Relaxed structures: amorphous Si73Al27 oxynitride with 35% N

A learned potential made each cell by melting and quenching, and DFT then relaxed it at 0 K.

A cell of the glass, with its volume free (Al10N22O40Si29), relaxed in r2SCAN+rVV10:
101
Lattice="10.6697 0 0 0 10.6697 0 0 0 10.6697" pbc="T T T"
N 7.461 2.724 0.173
Al 4.321 5.635 0.245
O 4.251 7.433 0.245
Si 9.301 6.716 0.433
N 7.998 5.568 0.488
Al 8.683 1.424 0.739
O 2.804 5.21 0.794
Si 6.214 1.865 0.916
N 1.721 7.799 1.164
N 0.671 3.849 1.306
O 7.212 0.612 1.391
O 6.72 7.696 1.415
N 3.889 9.972 1.421
N 1.273 0.336 1.504
N 9.408 9.754 1.54
O 5.464 5.292 1.587
Al 7.316 9.391 1.614
Si 6.893 6.163 1.683
Al 3.469 8.15 1.679
Si 2.038 4.597 2.035
N 9.853 6.844 2.131
O 5.53 2.535 2.185
Si 2.776 0.214 2.265
Si 10.46 0.112 2.37
N 9.627 1.754 2.43
Si 0.847 7.189 2.507
Si 10.484 3.265 2.641
O 3.228 3.731 2.814
Al 4.998 4.026 2.801
O 1.482 5.746 3.031
O 9.38 4.291 3.171
O 7.462 5.902 3.16
O 3.705 7.491 3.278
O 6.877 9.405 3.257
Si 9.076 5.884 3.37
O 0.987 3.016 3.704
N 2.989 0.818 3.8
O 1.259 8.131 3.811
O 10.366 0.01 4.007
Al 2.587 2.602 4.096
Si 9.333 1.284 4.209
O 5.415 4.581 4.337
O 7.819 0.92 4.488
Si 2.74 7.876 4.534
Si 6.871 10.261 4.562
O 9.438 6.37 4.834
O 5.422 0.204 4.867
Si 3.853 0.063 5.152
O 3.335 9.235 5.152
O 9.815 2.35 5.284
O 3.474 3.002 5.488
O 7.438 9.327 5.746
Si 5.84 4.428 5.827
O 2.662 6.967 5.883
O 7.516 4.491 6.074
Al 8.858 5.831 6.365
N 5.788 2.914 6.723
N 3.726 0.694 6.787
Si 4.16 2.368 6.811
Si 9.955 2.949 6.799
O 5.301 5.556 6.865
O 9.84 4.536 6.971
Si 8.311 8.894 7.006
O 8.316 7.294 7.204
O 0.792 2.573 7.311
O 1.864 5.04 7.268
Si 1.965 6.635 7.319
N 9.763 9.789 7.268
Si 7.326 3.321 7.418
O 0.509 7.416 7.374
O 1.867 9.622 7.437
N 8.582 2.18 7.599
Si 0.439 8.987 7.852
Si 1.872 3.606 8.005
O 3.361 3.004 8.057
Si 2.983 10.577 8.138
Al 8.866 0.463 8.271
O 7.531 9.733 8.292
Si 5.809 5.634 8.432
N 7.221 4.564 8.639
N 5.721 7.328 8.783
N 2.605 7.169 8.906
O 2.193 0.831 9.232
N 4.026 9.625 9.202
Si 4.159 7.892 9.271
O 4.762 4.951 9.447
O 1.462 3.848 9.524
Al 7.001 8.457 9.482
N 0.546 9.024 9.705
O 9.573 3.809 9.943
N 9.667 0.474 10.002
Si 7.98 4.168 10.149
Si 1.329 7.451 10.201
Al 0.987 0.243 10.282
N 0.093 6.2 10.257
N 8.654 8.109 10.261
Si 0.303 4.476 10.412
O 5.059 1.239 10.586
Si 9.656 9.429 10.55
Si 4.756 10.31 10.623
O 6.215 9.551 10.662

A cell of the glass, with its volume free (Al11N21O39Si27), relaxed in r2SCAN+rVV10:
98
Lattice="10.4776 0 0 0 10.4776 0 0 0 10.4776" pbc="T T T"
N 3.515 5.392 0.368
N 1.034 9.547 0.425
O 9.122 0.165 0.468
N 6.634 6.762 0.497
Al 5.737 8.396 0.536
Al 9.693 9.003 0.693
O 10.158 3.425 1.044
Al 6.849 3.217 1.144
N 6.721 9.867 1.133
O 4.943 3.274 1.226
N 3.949 8.184 1.247
O 3.995 0.605 1.539
Al 3.954 6.374 1.921
N 7.725 4.616 1.974
Si 9.444 4.379 2.148
Si 7.074 6.208 2.058
Si 4.63 1.916 2.164
O 10.167 5.861 2.156
Al 1.146 9.56 2.229
O 10.184 8.5 2.392
Al 3.983 9.559 2.497
N 6.294 1.705 2.716
Si 6.75 10.441 2.729
O 5.658 6.691 2.941
O 8.078 7.196 2.889
Si 9.678 7.072 3.12
N 2.392 9.658 3.415
O 8.164 0.016 3.511
N 3.381 5.371 3.492
N 5.595 9.467 3.537
N 4.133 2.56 3.634
O 1.581 3.247 3.608
O 9.581 3.788 3.661
O 10.381 1.291 4.049
Si 3.033 3.756 4.063
Si 5.733 2.417 4.274
Si 5.604 7.944 4.267
Si 0.216 2.874 4.402
O 10.142 6.889 4.606
Si 8.95 0.785 4.698
N 3.906 7.895 4.73
O 6.334 3.764 4.822
Si 3.548 6.29 4.898
Si 2.652 9.143 4.994
O 5.761 1.271 5.414
O 8.321 2.079 5.385
O 6.561 7.335 5.419
O 3.061 3.667 5.735
O 9.276 10.054 5.739
O 2.143 6.012 5.833
N 3.378 10.407 5.931
O 0.294 3.17 5.99
Al 7.61 3.611 6.026
Al 0.617 6.926 6.039
N 1.276 8.673 5.952
O 4.458 5.701 6.182
O 8.037 5.309 6.285
Si 4.954 0.321 6.383
Si 0.114 9.732 6.602
O 0.933 0.705 6.71
Si 3.141 4.929 6.741
Si 7.348 6.682 6.731
O 5.802 9.468 6.83
Si 2.499 0.414 7.272
O 8.348 7.893 7.261
Al 0.654 2.418 7.521
O 0.092 6.206 7.496
O 2.549 2.086 7.623
O 7.169 3.038 7.623
N 4.784 0.828 8.081
O 6.572 6.409 8.202
O 2.736 4.958 8.265
N 10.201 9.521 8.253
Si 5.786 9.905 8.418
Si 8.668 8.823 8.564
O 0.183 3.75 8.664
Si 10.286 5.375 8.812
N 2.429 10.228 8.823
Si 3.637 1.979 8.897
N 7.399 9.973 8.923
Si 6.466 2.987 9.028
N 4.754 3.238 9.064
O 2.7 7.451 9.117
O 0.38 1.457 9.211
O 8.803 5.534 9.395
Si 0.801 10.325 9.391
O 4.958 8.987 9.485
Si 7.221 5.88 9.617
Si 2.487 5.967 9.591
O 6.716 4.353 9.985
O 0.919 5.718 9.977
O 8.919 8.046 9.978
Al 3.129 8.862 10
N 2.635 2.658 10.248
Al 0.749 2.9 10.247
N 7.056 1.946 10.279
Si 7.583 0.342 10.445
Si 3.906 3.798 10.47

A cell of the glass, with its volume free (Al10N22O40Si29), relaxed in r2SCAN+rVV10:
101
Lattice="10.5789 0 0 0 10.5789 0 0 0 10.5789" pbc="T T T"
Si 7.428 0.834 0.016
O 4.256 7.002 0.137
Al 2.745 7.756 0.103
Si 10.432 1.524 0.582
Si 2.049 3.35 0.646
N 6.708 2.238 0.713
O 1.013 0.416 0.759
O 8.616 4.85 1.036
N 6.949 7.362 1.039
O 7.193 10.125 1.173
O 1.224 4.754 1.45
Si 0.798 6.366 1.367
O 1.961 7.558 1.72
Al 7.231 5.553 1.893
Si 6.607 8.797 1.98
N 9.889 2.172 2.055
N 2.037 2.511 2.231
Al 1.725 0.549 2.32
Si 6.313 2.745 2.264
O 6.047 4.354 2.291
O 5.019 8.946 2.284
O 4.798 2.206 2.498
Al 0.448 3.492 2.641
N 10.344 6.81 2.672
O 3.29 0.081 2.8
O 3.552 4.445 3.079
Si 3.456 2.8 3.163
Al 1.017 8.215 3.179
Si 8.928 1.763 3.322
N 0.684 9.991 3.29
O 8.568 0.039 3.391
N 7.501 2.639 3.541
Si 4.543 9.997 3.462
O 5.281 6.458 3.715
O 5.92 0.277 3.784
N 7.143 8.506 3.812
O 10.277 4.377 3.886
N 7.811 5.651 3.93
Si 9.625 5.851 3.94
Si 4.553 5.061 4.196
Si 7.257 10.172 4.382
Si 10.151 10.408 4.382
Si 6.669 6.948 4.469
O 3.258 2.272 4.648
O 1.837 7.77 4.575
Si 7.173 3.89 4.729
N 9.885 1.505 4.772
O 4.282 9.383 4.951
N 5.508 3.952 5.058
O 3.428 5.457 5.363
O 9.948 6.444 5.448
O 9.849 9.26 5.481
Al 2.646 6.981 5.743
O 7.688 0.401 5.756
Si 8.714 1.709 6.024
Al 4.328 2.604 5.983
O 6.241 6.678 6.034
N 8.095 3.362 6.063
Si 4.171 9.373 6.57
O 5.266 1.356 6.668
O 3.965 7.68 6.744
O 1.664 5.98 6.914
Si 0.018 6.162 6.921
O 7.833 8.423 6.925
Al 2.973 4.746 7.03
Si 9.408 8.783 6.986
O 2.719 9.929 7.032
N 3.011 3.031 7.314
Si 5.211 6.628 7.319
N 9.441 1.976 7.533
O 10.052 4.768 7.483
Si 8.929 3.598 7.573
N 5.448 9.69 7.627
O 4.373 5.388 7.817
N 10.426 7.626 7.781
O 9.53 10.024 7.943
Si 5.335 0.823 8.226
Si 6.749 8.725 8.162
O 0.997 0.708 8.646
Si 9.943 0.809 8.631
N 6.003 7.258 8.643
Si 2.355 10.372 8.607
Si 3.569 2.542 8.83
O 5.255 2.66 8.785
N 3.687 0.804 9.003
O 8.206 3.81 8.995
O 6.686 0.713 9.158
Si 0.512 8.007 9.382
N 2.019 8.855 9.42
O 8.612 6.368 9.53
O 7.606 9.065 9.453
Si 8.022 4.985 10.086
N 9.162 1 10.17
N 3.447 3.445 10.336
O 1.1 6.607 10.262
Si 5.757 6.686 10.259
Al 5.482 3.43 10.358
N 6.307 5.092 10.365
Al 8.411 7.874 10.383
O 0.699 2.816 10.473
O 10.027 8.485 10.494

A cell of the glass, with its volume free (Al10N22O40Si29), relaxed in r2SCAN+rVV10:
101
Lattice="10.6797 0 0 0 10.6797 0 0 0 10.6797" pbc="T T T"
O 7.616 0.236 0.148
Al 7.614 5.423 0.08
Si 5.176 3.127 0.208
O 5.013 9.709 0.179
N 8.625 6.831 0.382
Si 10.05 3.717 0.497
N 4.531 4.727 0.49
Al 7.445 1.877 0.584
Si 8.631 9.821 0.698
Si 1.941 8.288 0.789
O 1.784 9.988 0.788
N 0.534 7.323 0.947
N 9.159 2.366 0.963
N 5.914 2.341 1.552
O 3.604 0.755 1.743
O 7.804 8.835 1.736
O 9.72 10.48 1.736
N 10.289 4.733 1.815
O 2.308 5.373 1.829
O 6.864 5.858 1.782
Si 8.067 7.253 1.884
Si 1.998 0.374 2.003
Si 9.949 1.366 2.042
O 0.913 1.548 1.996
Si 0.796 5.955 2.038
O 2.969 8.017 2.01
Si 3.718 4.671 2.07
O 3.53 3.085 2.478
Si 4.65 1.894 2.555
Si 6.225 5.844 3.337
O 8.615 6.744 3.28
N 4.695 5.141 3.43
O 2.083 10.289 3.411
O 9.319 1.668 3.51
Al 3.059 8.734 3.541
Al 9.618 5.302 3.581
O 5.984 7.434 3.557
N 0.485 6.244 3.696
O 5.146 1.293 3.954
O 6.917 5.278 4.676
O 2.812 6.181 4.763
Si 9.953 1.207 4.901
O 9.125 4.251 4.88
N 4.348 8.988 4.859
O 0.854 1.321 4.99
Si 1.337 6.782 4.994
N 1.746 8.467 4.973
O 9.884 10.186 5.046
Al 1.13 10.264 5.023
Si 4.168 5.419 5.091
Si 5.719 7.988 5.084
O 6.628 2.919 5.43
Si 5.791 1.52 5.451
Si 7.682 4.167 5.621
O 7.088 8.597 5.575
Al 8.685 9.098 5.897
O 6.92 0.45 5.974
O 3.818 4.131 6.016
Si 3.086 8.96 5.951
O 9.226 1.901 6.122
N 5.066 6.623 6.068
O 9.483 7.664 6.342
O 2.466 10.429 6.359
O 4.571 1.412 6.469
O 0.956 6.427 6.553
O 3.174 8.052 7.316
N 7.834 4.345 7.373
Si 10.642 7.418 7.423
Al 3.291 0.929 7.511
O 8.758 10.104 7.516
Si 7.183 0.191 7.606
Si 3.746 3.808 7.631
Si 4.354 6.841 7.623
Si 9.359 1.994 7.711
N 0.576 8.976 7.926
N 2.47 2.62 8.015
O 5.26 3.264 8.034
O 10.311 3.409 7.962
N 7.731 1.757 8.214
Si 6.841 3.249 8.316
N 6.14 9.86 8.263
Al 9.331 4.939 8.366
N 3.825 5.378 8.387
N 10.579 1.066 8.557
Si 10.103 10.019 8.631
Al 2.264 8.991 8.657
Si 0.931 2.566 8.782
N 10.143 6.547 8.8
N 3.44 10.363 8.914
N 4.915 7.494 9.13
Si 5.09 9.225 9.312
O 6.41 5.469 9.555
Si 4.834 5.822 9.768
O 2.423 7.948 9.997
O 6.685 3.103 10.064
O 8.944 4.387 10.059
N 9.606 9.169 10.07
O 4.178 2.072 10.218
O 0.706 3.283 10.252
Si 9.991 7.427 10.314
Al 3.945 0.378 10.578
